Relaxed structures: Pnma Ni2Si(100) on Pnma Co2Si(100)

1 cell of Ni2Si(100) on 1 of Co2Si(100), with [010] along [010]; the film is strained by −0.2% and −1.1% in the plane and +0.7% along its normal. The learned potential PET-MAD placed the film on the substrate, for up to three pairs of terminations. DFT then relaxed up to 6 Å on each side of the interface, with the rest of the substrate held and the rest of the film rigid, and the same atoms of each slab alone.

The slab of Pnma Co2Si(100) alone (20 Co and 10 Si atoms), relaxed in r2SCAN+rVV10:
30
Lattice="3.6593 0 0 0 6.9824 0 0 0 24" pbc="T T F"
Co 0.913 0.477 6.514
Si 0.916 2.716 6.641
Si 2.743 6.288 7.101
Co 2.746 3.939 7.25
Co 2.744 1.61 7.751
Co 0.914 5.402 8.097
Si 0.915 0.704 8.856
Co 0.914 3.042 8.863
Si 2.745 4.23 9.463
Co 2.743 6.541 9.501
Co 2.745 1.945 10.172
Co 0.915 5.035 10.532
Co 0.914 0.446 11.151
Si 0.916 2.755 11.301
Si 2.744 6.244 11.783
Co 2.744 3.944 11.91
Co 2.744 1.5 12.574
Co 0.915 5.475 12.931
Co 0.915 3.024 13.564
Si 0.915 0.745 13.743
Si 2.745 4.219 14.142
Co 2.745 6.531 14.35
Co 2.745 1.965 14.99
Co 0.915 5.032 15.26
Co 0.915 0.438 15.986
Co 2.745 3.993 16.436
Si 0.915 2.719 16.565
Si 2.745 6.305 16.74
Co 2.745 1.56 17.285
Co 0.915 5.186 17.506

The slab of Pnma Co2Si(100) alone (20 Co and 10 Si atoms), relaxed in r2SCAN+rVV10:
30
Lattice="3.6593 0 0 0 6.9824 0 0 0 25.6" pbc="T T F"
Co 0.917 5.004 7.225
Co 0.916 0.459 7.797
Si 0.915 2.738 7.803
Si 2.746 6.22 8.138
Co 2.745 3.953 8.49
Co 2.745 1.607 8.972
Co 0.915 5.461 9.436
Si 0.916 0.756 10.148
Co 0.914 3.062 10.09
Si 2.745 4.227 10.727
Co 2.744 6.537 10.757
Co 2.744 1.944 11.415
Co 0.915 5.034 11.81
Co 0.915 0.453 12.422
Si 0.915 2.753 12.55
Si 2.744 6.244 13.042
Co 2.744 3.947 13.194
Co 2.744 1.53 13.784
Co 0.915 5.446 14.221
Co 0.915 3.04 14.849
Si 0.915 0.736 14.882
Si 2.744 4.247 15.474
Co 2.744 6.552 15.531
Co 2.745 1.956 16.167
Co 0.915 5.119 16.645
Co 0.915 0.482 17.114
Si 0.915 2.746 17.429
Co 2.745 3.922 17.812
Si 2.744 6.214 17.838
Co 2.745 1.486 18.388

The slab of Pnma Co2Si(100) alone (20 Co and 10 Si atoms), relaxed in r2SCAN+rVV10:
30
Lattice="3.6593 0 0 0 6.9824 0 0 0 25.6" pbc="T T F"
Co 2.751 1.783 7.282
Co 0.921 5.115 7.603
Si 0.919 2.857 8.136
Co 0.916 0.519 8.355
Si 2.747 6.232 8.475
Co 2.748 3.977 8.894
Co 2.746 1.551 9.562
Co 0.912 5.492 9.886
Co 0.914 3.064 10.498
Si 0.916 0.76 10.699
Si 2.745 4.223 11.159
Co 2.743 6.527 11.264
Co 2.744 1.975 11.922
Co 0.913 5.023 12.278
Co 0.915 0.453 12.92
Si 0.915 2.753 13.047
Si 2.744 6.243 13.518
Co 2.744 3.947 13.694
Co 2.744 1.538 14.303
Co 0.914 5.444 14.679
Co 0.914 3.038 15.335
Si 0.915 0.737 15.383
Si 2.744 4.187 15.997
Co 2.744 6.524 15.976
Co 2.744 1.907 16.75
Co 0.914 5.109 17.087
Co 0.914 0.445 17.583
Si 0.915 2.79 17.773
Si 2.744 6.192 18.209
Co 2.744 3.965 18.312
